Relaxed structures from a DFT study of the aqueous equilibrium [TeO(OH)2(H2O)2] ⇌ [TeO2(OH)(H2O)]⁻ + H2O + H⁺

They can include metastable forms and fragments. Learned potentials proposed many of the starting structures.

A dissolved species (4 H, 4 O and 1 Te atoms, singlet), relaxed in B3LYP-D4 in a continuum of water:
9
pbc="F F F"
Te 0.665 0.278 -0.581
O -0.887 0.345 -1.934
O 1.869 0.065 1.074
O -0.573 1.323 0.551
O 0.063 -1.543 -0.105
H -1.766 0.236 -1.531
H 1.428 -0.363 1.829
H -0.163 1.481 1.421
H -0.637 -1.821 -0.724

A dissolved species (2 H, 3 O and 1 Te atoms, singlet), relaxed in B3LYP-D4 in a continuum of water:
6
pbc="F F F"
Te -0.573 -0.567 -0.744
O -0.545 1.413 -0.631
O 1.36 -0.838 -0.389
O -1.277 -0.981 0.899
H -0.519 1.7 0.303
H 1.555 -0.726 0.562

A dissolved species (4 H, 4 O and 1 Te atoms, singlet), relaxed in B3LYP-D4 in a continuum of water:
9
pbc="F F F"
Te -0.205 -0.838 -0.139
O -1.05 -2.072 1.195
O 1.473 -0.765 0.611
O -1.012 0.805 0.645
O 0.771 0.892 -1.928
H -0.54 1.045 1.464
H 0.039 1.258 -2.451
H -0.624 -1.983 2.068
H 1.148 1.658 -1.465

A dissolved species (4 H, 4 O and 1 Te atoms, singlet), relaxed in B3LYP-D4 in a continuum of water:
9
pbc="F F F"
Te 0.844 0.956 -0.544
O 0.434 0.956 1.403
O -1.535 -0.627 -0.478
O 1.481 -0.927 -0.606
O 2.522 1.671 -0.337
H -0.485 0.663 1.55
H -1.688 -1.127 0.34
H -2.303 -0.04 -0.552
H 0.73 -1.525 -0.777

A dissolved species (6 H, 5 O and 1 Te atoms, singlet), relaxed in B3LYP-D4 in a continuum of water:
12
pbc="F F F"
Te 0.359 0.153 -0.128
O 0.539 -1.382 2.142
O 0.936 1.479 -1.514
O 2.115 0.64 0.702
O -1.647 0.167 -2.019
O -0.743 1.242 0.871
H 2.222 0.094 1.502
H 0.261 1.48 -2.216
H 0.48 -2.325 1.919
H -0.262 -1.202 2.662
H -1.789 -0.728 -2.367
H -2.472 0.383 -1.554

A dissolved species (6 H, 5 O and 1 Te atoms, singlet), relaxed in B3LYP-D4 in a continuum of water:
12
pbc="F F F"
Te 0.069 -0.18 -0.393
O -0.124 -2.131 -0.838
O -0.118 -1.027 2.218
O 0.354 2.546 -0.086
O -1.742 0.085 -0.254
O 0.124 0.331 -2.335
H 1.047 0.445 -2.627
H 0.651 -1.582 2.431
H 0.31 2.747 0.863
H 0.745 -2.571 -0.809
H -0.439 2.966 -0.458
H -0.877 -1.628 2.289

A dissolved species with 12 outer waters (28 H, 16 O and 1 Te atoms, singlet), relaxed in B3LYP-D4 in a continuum of water:
45
pbc="F F F"
Te -1.475 0.536 -0.336
O -2.537 0.245 1.328
O 0.136 -0.208 0.256
O -1.034 2.417 0.171
O -0.169 1.228 -2.55
H -0.625 2.448 1.086
H 0.301 0.467 -2.984
H -1.992 0.267 2.161
H 0.515 1.874 -2.267
O -2.058 -2.023 -0.881
H -2.832 -2.173 -0.292
H -1.352 -2.62 -0.531
O -0.014 -3.656 0.123
H 0.702 -3.207 -0.378
H 0.046 -3.237 1.006
O -0.991 0.199 3.578
H -0.492 -0.621 3.335
H -1.381 0.042 4.451
O 1.682 -1.846 -1.183
H 1.071 -1.217 -0.71
H 2.575 -1.559 -0.881
O 1.028 -0.942 -3.643
H 1.364 -1.336 -2.794
H 1.819 -0.741 -4.164
O -2.516 2.292 -3.556
H -2.305 3.101 -4.043
H -1.644 1.943 -3.259
O 0.277 2.447 2.544
H -0.115 1.677 3.015
H 1.095 2.097 2.133
O 0.298 -1.84 2.336
H 0.254 -1.218 1.552
H 1.238 -1.9 2.563
O 1.276 3.119 -1.149
H 1.38 4.052 -1.387
H 0.417 3.053 -0.665
O 2.27 1.303 0.793
H 2.193 2.032 0.143
H 1.465 0.749 0.593
O -4.13 -1.956 0.99
H -3.614 -1.156 1.254
H -4.017 -2.584 1.719
O 3.994 -0.615 -0.209
H 3.46 0.114 0.196
H 4.437 -1.047 0.537

A dissolved species with 12 outer waters (28 H, 16 O and 1 Te atoms, singlet), relaxed in B3LYP-D4 in a continuum of water:
45
pbc="F F F"
Te -0.688 1.19 -0.346
O -2.312 0.694 0.641
O 0.519 0.11 0.614
O -0.362 2.831 0.784
O 1.612 2.015 -1.781
H -0.011 2.57 1.666
H 1.754 2.897 -1.362
H -2.185 0.758 1.638
H 2.268 1.399 -1.386
O -2.009 0.87 3.29
H -1.044 1.026 3.371
H -2.165 -0.024 3.683
O 1.522 4.408 -0.441
H 0.84 3.932 0.094
H 2.239 4.606 0.18
O -0.195 -2.445 0.47
H 0.582 -2.985 0.262
H 0.147 -1.516 0.611
O -3.967 -0.402 -2.093
H -4.232 0.083 -1.297
H -3.029 -0.645 -1.922
O 0.358 -1.169 -3.693
H 1.185 -1.504 -3.272
H 0.562 -0.245 -3.974
O 0.834 1.479 -4.317
H 1.181 1.755 -3.433
H 1.563 1.632 -4.937
O 2.886 -0.093 -0.548
H 3.603 -0.055 0.102
H 2.029 -0.054 -0.031
O 2.629 -2.089 -2.395
H 2.43 -2.916 -1.93
H 2.771 -1.42 -1.68
O -2.519 -1.621 4.317
H -2.257 -2.293 3.637
H -1.97 -1.818 5.091
O -1.294 -0.975 -1.611
H -0.688 -1.048 -2.407
H -1.014 -1.69 -0.995
O 0.706 1.359 2.979
H 1.553 1.377 3.447
H 0.82 0.769 2.188
O -1.899 -3.425 2.366
H -1.244 -3.086 1.705
H -1.509 -4.242 2.713

A dissolved species with 12 outer waters (28 H, 16 O and 1 Te atoms, singlet), relaxed in B3LYP-D4 in a continuum of water:
45
pbc="F F F"
Te 1.214 1.86 -0.297
O 0.221 2.394 -2.011
O 1.835 1.209 1.648
O -0.033 3.104 0.622
O 0.04 0.287 -0.144
H -0.767 2.331 -1.953
H 1.116 0.738 2.116
H 0.325 3.345 1.516
H -0.478 0.048 -0.979
O 0.728 0.458 -3.817
H 0.55 1.275 -3.278
H 0.809 0.746 -4.738
O -1.318 -0.55 -2.244
H -0.68 -0.411 -2.977
H -1.455 -1.528 -2.149
O 3.589 -0.863 1.592
H 3.006 -0.059 1.65
H 3.678 -1.176 2.504
O -0.253 -3.893 0.33
H 0.512 -3.278 0.233
H -0.74 -3.556 1.119
O -2.532 1.95 -1.955
H -2.318 1 -2.071
H -2.689 2.053 -0.988
O 2.679 -0.008 -1.893
H 2.094 0.027 -2.681
H 2.426 -0.828 -1.42
O -1.583 -2.849 2.545
H -2.542 -2.834 2.405
H -1.308 -1.9 2.533
O -1.665 -3.219 -1.895
H -1.193 -3.494 -1.063
H -2.592 -3.469 -1.757
O 1.69 -1.973 -0.08
H 1.056 -1.225 -0.01
H 2.387 -1.75 0.58
O -0.666 -0.256 2.423
H -0.598 -0.062 1.459
H -1.283 0.404 2.775
O 1.315 3.548 2.993
H 1.683 2.676 2.71
H 0.834 3.366 3.815
O -2.669 2.329 0.796
H -1.712 2.569 0.808
H -2.713 1.462 1.228

A dissolved species with 12 outer waters (28 H, 16 O and 1 Te atoms, singlet), relaxed in B3LYP-D4 in a continuum of water:
45
pbc="F F F"
Te 1.507 0.365 -1.011
O -0.049 0.783 -2.347
O 2.713 -0.123 0.576
O 0.472 1.533 0.175
O 0.645 -1.365 -0.651
H -0.94 0.519 -2.019
H 2.249 -0.324 1.424
H 0.862 1.648 1.1
H -0.05 -1.629 -1.331
O 1.164 1.887 2.708
H 0.248 2.019 3.049
H 1.398 0.972 2.979
O -1.521 2.042 3.432
H -1.925 2.922 3.385
H -1.818 1.579 2.612
O -0.65 -1.729 1.724
H -1.021 -2.622 1.778
H -0.174 -1.685 0.859
O 4.003 -2.511 0.464
H 3.461 -3.123 -0.058
H 3.532 -1.638 0.402
O -0.797 3.358 -2.748
H -0.42 2.454 -2.583
H -0.583 3.867 -1.952
O -1.265 -2.179 -2.333
H -1.909 -1.464 -2.13
H -0.876 -1.906 -3.195
O 3.529 -2.783 3.169
H 3.725 -2.793 2.199
H 3.205 -3.674 3.372
O 1.584 -0.829 3.084
H 2.246 -1.552 3.202
H 0.771 -1.256 2.732
O 0.095 -0.942 -4.448
H -0.431 -0.603 -5.187
H 0.088 -0.219 -3.769
O -1.974 0.632 1.073
H -1.143 0.998 0.688
H -1.688 -0.257 1.384
O -3.412 2.464 -2.748
H -2.516 2.884 -2.731
H -3.972 3.04 -2.207
O -2.71 0.071 -1.559
H -2.593 0.265 -0.601
H -3.059 0.902 -1.962

A dissolved species with 12 outer waters (30 H, 17 O and 1 Te atoms, singlet), relaxed in B3LYP-D4 in a continuum of water:
48
pbc="F F F"
Te -1.379 -0.989 0.151
O -1.67 -2.164 1.704
O 0.449 -1.343 -0.111
O -1.053 0.594 1.358
O -0.979 0.778 -1.949
H -0.189 0.473 1.818
H -1.388 1.673 -1.818
H -0.878 -2.734 1.944
H -0.006 0.903 -1.906
O -1.735 -3.213 -1.087
H -1.86 -3.082 -2.065
H -0.882 -3.689 -0.987
O 1.573 -0.196 2.09
H 2.139 0.53 1.746
H 1.312 -0.704 1.28
O 2.844 1.853 0.681
H 3.807 1.934 0.616
H 2.549 1.419 -0.162
O 1.74 0.563 -1.435
H 2.301 0.194 -2.133
H 1.325 -0.219 -0.968
O 0.88 -3.942 -0.348
H 0.852 -2.944 -0.316
H 1.654 -4.18 -0.88
O -1.247 3.286 1.004
H -1.194 2.305 1.122
H -0.307 3.597 1.013
O -2.17 3.189 -1.539
H -1.788 3.904 -2.069
H -1.84 3.341 -0.615
O 0.33 -3.833 2.381
H 0.678 -4.02 1.483
H 1.045 -3.333 2.843
O 1.366 4.131 1.062
H 1.942 3.344 0.898
H 1.566 4.743 0.337
O 2.222 -2.288 3.696
H 3.135 -2.571 3.537
H 2.105 -1.469 3.15
O -1.801 -0.256 -4.317
H -1.46 0.148 -3.477
H -1.114 -0.085 -4.979
O -2.174 -2.882 -3.738
H -2.006 -1.939 -3.996
H -1.553 -3.405 -4.266
O -2.664 4.469 3.044
H -2.139 4.025 2.334
H -2.337 4.082 3.869

A dissolved species with 12 outer waters (30 H, 17 O and 1 Te atoms, singlet), relaxed in B3LYP-D4 in a continuum of water:
48
pbc="F F F"
Te -2.073 0.049 -0.563
O -2.881 -1.254 0.724
O -0.29 -0.284 -0.117
O -2.388 1.606 0.58
O -1.297 1.76 -2.235
H -1.635 1.775 1.214
H -0.636 2.43 -1.912
H -2.473 -1.258 1.636
H -0.814 1.173 -2.876
O -1.13 -2.586 -2.85
H -1.848 -2.839 -2.227
H -0.313 -2.648 -2.307
O 0.556 3.525 -1.342
H 1.121 2.802 -0.977
H 0.198 3.993 -0.551
O 1.843 1.27 -0.465
H 1.004 0.74 -0.368
H 2.178 1.326 0.453
O -0.487 2.374 2.352
H 0.426 1.99 2.397
H -0.82 2.367 3.262
O 1.106 -2.323 -1.186
H 1.745 -1.827 -1.741
H 0.558 -1.598 -0.783
O -0.501 4.73 0.931
H -0.479 3.947 1.531
H 0.099 5.375 1.334
O 1.991 1.219 2.352
H 1.658 0.285 2.419
H 2.603 1.347 3.092
O 2.126 -3.269 1.168
H 1.808 -3.022 0.263
H 1.763 -4.152 1.333
O 2.461 -0.32 -2.609
H 2.439 0.308 -1.846
H 3.312 -0.182 -3.05
O -0.09 -0.106 -3.805
H 0.824 -0.189 -3.454
H -0.55 -0.917 -3.497
O -3.038 -3.457 -0.943
H -2.644 -4.255 -0.559
H -2.991 -2.779 -0.229
O 0.703 -1.136 2.213
H 0.292 -0.837 1.357
H 1.212 -1.946 1.97
O -1.808 -1.357 3.216
H -0.846 -1.31 2.984
H -1.99 -0.541 3.707

A dissolved species (1 H, 3 O and 1 Te atoms, charge -1, singlet), relaxed in B3LYP-D4 in a continuum of water:
5
pbc="F F F"
Te -0.601 0.303 0.574
O 0.202 -0.827 1.823
O 0.605 1.726 0.456
O 0.075 -0.786 -1.012
H -0.281 -0.417 -1.841

A dissolved species (3 H, 4 O and 1 Te atoms, charge -1, singlet), relaxed in B3LYP-D4 in a continuum of water:
8
pbc="F F F"
Te -0.249 0.35 0.711
O -1.649 -0.6 -0.065
O -0.474 1.94 -0.696
O 1.285 -0.239 -0.465
O 0.346 -1.313 1.869
H -0.865 1.605 -1.521
H 1.345 0.398 -1.198
H 0.261 -2.141 1.366

A dissolved species (5 H, 5 O and 1 Te atoms, charge -1, singlet), relaxed in B3LYP-D4 in a continuum of water:
11
pbc="F F F"
Te 0.52 0.442 -0.509
O -0.703 -0.864 0.423
O 1.229 -1.366 -1.333
O 1.742 0.199 1.207
O -0.626 1.863 0.592
O -1.032 0.56 -1.93
H -1.29 -0.325 0.981
H 0.73 -2.126 -0.99
H 1.342 -0.438 1.822
H -0.134 2.06 1.406
H -1.777 -0.005 -1.671

A dissolved species (1 H, 3 O and 1 Te atoms, charge -1, singlet), relaxed in B3LYP-D4 in a continuum of water:
5
pbc="F F F"
Te -0.498 -0.832 -0.235
O -1.18 -0.264 1.41
O 1.228 -1.381 0.223
O -0.044 0.989 -1.021
H 0.494 1.487 -0.377

A dissolved species with 12 outer waters (25 H, 15 O and 1 Te atoms, charge -1, singlet), relaxed in B3LYP-D4 in a continuum of water:
41
pbc="F F F"
Te -1.182 0.615 -0.998
O -1.945 -0.183 0.529
O 0.616 0.051 -0.797
O -0.934 2.45 -0.226
H -0.507 2.444 0.678
O 1.518 0.059 1.73
H 1.249 0.094 0.768
H 0.822 -0.531 2.109
O 3.373 -1.975 1.78
H 3.731 -2.039 2.678
H 2.791 -1.174 1.792
O -0.549 -1.698 2.307
H -1.055 -1.229 1.594
H -0.058 -2.425 1.861
O -1.673 -1.857 -2.12
H -1.759 -1.713 -3.076
H -0.779 -2.257 -2.002
O 0.311 2.371 -4.067
H 0.154 3.076 -3.4
H 1.014 1.815 -3.662
O -2.354 1.226 2.772
H -2.233 0.704 1.93
H -2.385 0.56 3.475
O -0.133 4.288 -2.055
H -0.386 3.654 -1.337
H 0.715 4.662 -1.773
O 1.16 -3.592 1.115
H 1.98 -3.141 1.416
H 1.074 -3.301 0.177
O 0.106 2.393 2.283
H 0.697 1.61 2.174
H -0.735 2.012 2.63
O 0.886 -2.508 -1.413
H 1.589 -2.625 -2.069
H 0.878 -1.531 -1.185
O 2.234 0.777 -2.791
H 2.926 1.342 -2.416
H 1.654 0.526 -2.017
O -4.398 -1.257 0.271
H -4.918 -0.85 0.979
H -3.496 -0.846 0.354

A dissolved species with 12 outer waters (25 H, 15 O and 1 Te atoms, charge -1, singlet), relaxed in B3LYP-D4 in a continuum of water:
41
pbc="F F F"
Te 0.184 0.173 -1.087
O -0.724 0.047 0.571
O 1.892 -0.466 -0.61
O 0.628 2.131 -0.939
H 1.076 2.36 -0.081
O -0.397 -2.514 -1.34
H -0.554 -2.728 -0.395
H 0.522 -2.825 -1.52
O 0.79 0.636 2.703
H 0.179 0.449 1.936
H 1.415 -0.113 2.655
O -3.373 0.138 0.313
H -2.383 0.117 0.452
H -3.714 0.733 0.997
O -1.577 3.59 -1.581
H -0.756 3.115 -1.295
H -1.888 4.053 -0.788
O -5.686 2.237 -3.052
H -6.055 2.827 -2.378
H -4.804 1.964 -2.691
O 1.923 2.71 1.416
H 1.538 2.002 2.001
H 1.758 3.554 1.862
O 3.92 1.199 0.072
H 3.199 0.585 -0.222
H 3.426 1.865 0.589
O 2.341 -2.894 -1.733
H 2.696 -3.416 -0.981
H 2.279 -1.971 -1.37
O -0.659 -2.467 1.45
H -1.395 -2.694 2.036
H -0.779 -1.506 1.203
O -3.239 1.433 -2.134
H -3.332 0.974 -1.265
H -2.668 2.214 -1.942
O 2.073 -1.834 1.721
H 1.16 -2.182 1.81
H 2.024 -1.309 0.875
O 3.295 -4.061 0.663
H 2.88 -3.292 1.13
H 2.784 -4.832 0.951

A dissolved species with 12 outer waters (27 H, 16 O and 1 Te atoms, charge -1, singlet), relaxed in B3LYP-D4 in a continuum of water:
44
pbc="F F F"
Te 0.503 0.325 0.741
O -1.17 -0.16 0.042
O 0.424 2.236 -0.26
O 1.669 -0.295 -0.75
O 0.862 -1.58 1.547
H 0.557 2.189 -1.225
H 1.554 0.29 -1.546
H 0.706 -2.364 0.971
O -1.501 0.24 -2.618
H -1.54 -0.692 -2.924
H -1.402 0.149 -1.632
O 1.918 3.926 1.195
H 1.423 3.315 0.581
H 2.389 4.545 0.618
O -2.018 -2.684 -0.329
H -1.691 -1.764 -0.131
H -1.274 -3.261 -0.062
O 3.425 -1.715 2.443
H 2.483 -1.681 2.136
H 3.381 -2.089 3.335
O -1.415 -2.529 -2.969
H -1.745 -2.681 -2.042
H -1.891 -3.155 -3.535
O -0.223 5.019 2.526
H 0.602 4.705 2.078
H -0.199 5.985 2.448
O -3.181 1.418 1.073
H -2.762 2.299 0.943
H -2.494 0.799 0.725
O 1.27 -2.676 -2.165
H 1.385 -1.836 -1.666
H 0.375 -2.613 -2.566
O 0.461 -3.941 0.08
H 0.853 -3.637 -0.78
H 0.958 -4.725 0.353
O -1.724 3.744 0.494
H -1.329 4.248 1.239
H -0.966 3.198 0.162
O 0.972 1.232 -2.906
H 0.054 0.847 -2.962
H 1.369 1.143 -3.784
O -0.753 -1.924 3.713
H -0.164 -2.048 4.471
H -0.146 -1.802 2.939

A dissolved species with 12 outer waters (27 H, 16 O and 1 Te atoms, charge -1, singlet), relaxed in B3LYP-D4 in a continuum of water:
44
pbc="F F F"
Te -0.035 -0.169 0.955
O -0.815 -1.729 0.278
O -0.851 0.968 -0.65
O 1.719 -0.183 0.026
O 1.031 -1.36 2.375
H -0.976 0.474 -1.492
H 1.797 0.468 -0.73
H 1.382 -2.171 1.969
O 1.3 -0.779 -3.626
H 0.331 -0.707 -3.475
H 1.613 -1.434 -2.958
O 0.453 -3.995 -0.242
H -0.174 -4.512 -0.769
H -0.035 -3.154 -0.004
O -0.708 -1.943 4.388
H -0.052 -1.749 3.669
H -0.199 -1.879 5.209
O 0.387 3.226 -1.224
H -0.209 3.849 -1.665
H -0.158 2.407 -1.033
O 0.905 3.376 1.567
H 0.019 3.192 1.952
H 0.746 3.415 0.601
O -1.634 2.828 2.644
H -2.036 3.618 3.036
H -2.201 2.611 1.862
O 2.296 -2.387 -1.566
H 1.685 -3.076 -1.219
H 2.159 -1.641 -0.937
O -3.048 2.091 0.401
H -3.296 2.855 -0.141
H -2.276 1.673 -0.072
O 2.244 1.356 -2.124
H 1.87 0.71 -2.77
H 1.603 2.094 -2.054
O -2.773 -2.011 -1.458
H -2.056 -1.892 -0.766
H -2.774 -2.957 -1.666
O 2.979 0.154 3.519
H 2.833 0.083 4.473
H 2.278 -0.419 3.115
O -1.391 -0.374 -3.079
H -1.976 -1.034 -2.621
H -1.959 0.107 -3.699

A dissolved species with 12 outer waters (29 H, 17 O and 1 Te atoms, charge -1, singlet), relaxed in B3LYP-D4 in a continuum of water:
47
pbc="F F F"
Te 0.645 -0.127 -0.247
O -0.838 -0.847 0.878
O 0.993 -2.112 -0.679
O 1.752 -0.311 1.632
O -0.138 1.841 0.425
O -0.729 -0.032 -1.809
H -1.459 -0.129 1.145
H 0.685 -2.769 -0.013
H 1.311 -0.931 2.234
H 0.469 2.15 1.129
H -1.503 -0.642 -1.72
O 1.932 2.227 2.431
H 1.873 1.241 2.283
H 1.773 2.363 3.377
O -3.118 -1.469 -1.731
H -3.564 -0.661 -1.384
H -3.017 -2.068 -0.961
O -0.774 3.963 -1.079
H -0.504 3.193 -0.503
H -1.32 4.524 -0.508
O -2.18 2.128 -2.642
H -1.774 2.886 -2.163
H -1.598 1.368 -2.387
O -2.518 1.316 1.355
H -1.639 1.704 1.059
H -2.693 1.665 2.241
O 4.549 2.222 1.347
H 4.597 1.249 1.23
H 3.672 2.351 1.766
O -4.089 1.023 -0.926
H -3.634 1.156 -0.065
H -3.506 1.494 -1.568
O -2.351 -3.027 0.516
H -2.992 -3.064 1.242
H -1.808 -2.211 0.682
O 4.35 -0.6 1.11
H 4.797 -1.055 1.839
H 3.386 -0.558 1.372
O 0.565 -0.509 -4.158
H 0.077 -0.336 -3.314
H 0.202 0.132 -4.787
O 3.722 -2.322 -1.062
H 2.742 -2.289 -0.951
H 4.05 -1.751 -0.335
O 0.114 -4.241 0.944
H -0.832 -3.977 0.873
H 0.325 -4.157 1.886

A dissolved species with 12 outer waters (29 H, 17 O and 1 Te atoms, charge -1, singlet), relaxed in B3LYP-D4 in a continuum of water:
47
pbc="F F F"
Te 0.468 0.419 -1.713
O -0.53 -0.476 -0.243
O 0.524 -1.55 -2.47
O 2.194 -0.075 -0.496
O 0.294 2.186 -0.495
O -1.419 0.817 -2.557
H -1.251 0.083 0.145
H -0.374 -1.953 -2.419
H 2.319 -1.046 -0.465
H 0.676 2.005 0.388
H -2.159 0.359 -2.104
O -3.563 -0.596 -1.245
H -3.387 -0.168 -0.373
H -4.492 -0.418 -1.456
O 4.1 2.437 2.03
H 4.288 2.122 1.109
H 4.769 2.008 2.585
O -2.069 3.236 0.089
H -1.159 2.889 -0.157
H -1.909 3.937 0.738
O 0.089 -2.572 1.356
H 0.333 -2.101 2.18
H -0.169 -1.835 0.751
O 2.028 -2.957 -0.677
H 1.465 -2.553 -1.387
H 1.44 -2.956 0.11
O -2.681 0.725 0.95
H -2.543 1.69 0.784
H -2.486 0.55 1.903
O 1.673 1.053 1.87
H 2.494 1.553 2.08
H 1.902 0.546 1.043
O 0.547 -0.76 3.478
H 1.036 -0.875 4.306
H 1.039 -0.065 2.959
O 4.316 1.545 -0.552
H 3.56 0.893 -0.587
H 5.108 1.033 -0.773
O -2.052 0.132 3.553
H -1.126 -0.216 3.577
H -2.602 -0.597 3.877
O -2.07 -2.685 -2.313
H -2.395 -2.79 -3.219
H -2.629 -1.972 -1.929
O -1.413 -0.222 -5.068
H -1.42 0.159 -4.15
H -0.764 -0.939 -5.017
